Computed properties of Al4TeSe3At4 (P1)

Al4TeSe3At4 was derived from AlSeAt (C2/m; itself a constructed crystal) by replacing 25% of the Se by Te in an ordered pattern.

Method
r2SCAN+D3(BJ): meta-GGA DFT (our DFT code), gave the structure
HSE06+D3(BJ): hybrid DFT (VASP), relaxed for itself

Computing times, on virtual CPUs of a shared AMD EPYC server
Method | k-points | One run
r2SCAN+D3(BJ) (our DFT code) | 4×4×4 | 2.8 min on 2 CPUs
r2SCAN+D4 (VASP) | 4×4×4 | not given
TASK (VASP) | 4×4×4 | not given
HISS (our DFT code) | 2×2×2 | 95 s on 2 CPUs
HSE06+D3(BJ) (VASP) | 2×2×2 | not given
One run is the wall time to compute the 12-atom cell from scratch, at fixed geometry with those k-points, plus any analysis of its bands, orbitals and charges, which differs between methods. Semilocal runs correct the energies, forces and stresses of HSE06+D3(BJ) (VASP) for a coarse k-mesh, and a single run's time leaves them out.

Spin-orbit coupling is left out of the properties listed below, though the crystal holds Te. Spin-orbit coupling splits the 6p bands of At by 2 eV or more, so the gaps, masses and densities of states of a method without it are rough. HSE06+D3(BJ) (VASP): In tests on layered crystals, this functional made a layer's own lattice about 1% too small, and put the layers about 3% too close. The HSE06+D3(BJ) k-mesh is coarse, which can put its gap about 0.05 eV off.

Properties
Band gap (eV): r2SCAN+D3(BJ) gives 1.57, HSE06+D3(BJ) gives 1.91
Formation energy (eV/atom): r2SCAN+D3(BJ) gives −0.830, HSE06+D3(BJ) gives −0.817
Volume per atom (Å³): r2SCAN+D3(BJ) gives 35.09, HSE06+D3(BJ) gives 31.95

In r2SCAN+D3(BJ) the gap is direct in this ordered cell; the valence edge is mainly At p; the conduction edge is mainly Al s and Al p. rVV10 in our DFT code disagrees on the band gap, giving 0.92 eV. TASK in the program VASP disagrees on the band gap, giving 2.50 eV.

Stability
At 0 K, r2SCAN+D3(BJ) finds no imaginary vibration at the zone centre. Its r2SCAN+D3(BJ) energy of mixing from AlSeAt and AlTeAt in the C2/m structure is +6 meV/atom.

Structure
data_Al4TeSe3At4
_symmetry_space_group_name_H-M 'P1'
_symmetry_Int_Tables_number 1
_cell_length_a 7.935
_cell_length_b 8.011
_cell_length_c 8.351
_cell_angle_alpha 118.64
_cell_angle_beta 100.15
_cell_angle_gamma 104.93
loop_
_atom_site_label
_atom_site_fract_x
_atom_site_fract_y
_atom_site_fract_z
Al1 0.6461 0.8848 0.9456
Al2 0.6414 0.3862 0.9509
Al3 0.3635 0.6151 0.0595
Al4 0.3625 0.1237 0.0588
Te1 0.2759 0.7232 0.8117
Se1 0.3006 0.2477 0.8471
Se2 0.7048 0.7583 0.1609
Se3 0.704 0.256 0.1608
At1 0.7957 0.7932 0.6812
At2 0.7749 0.282 0.6749
At3 0.2144 0.7148 0.3236
At4 0.2161 0.2149 0.3251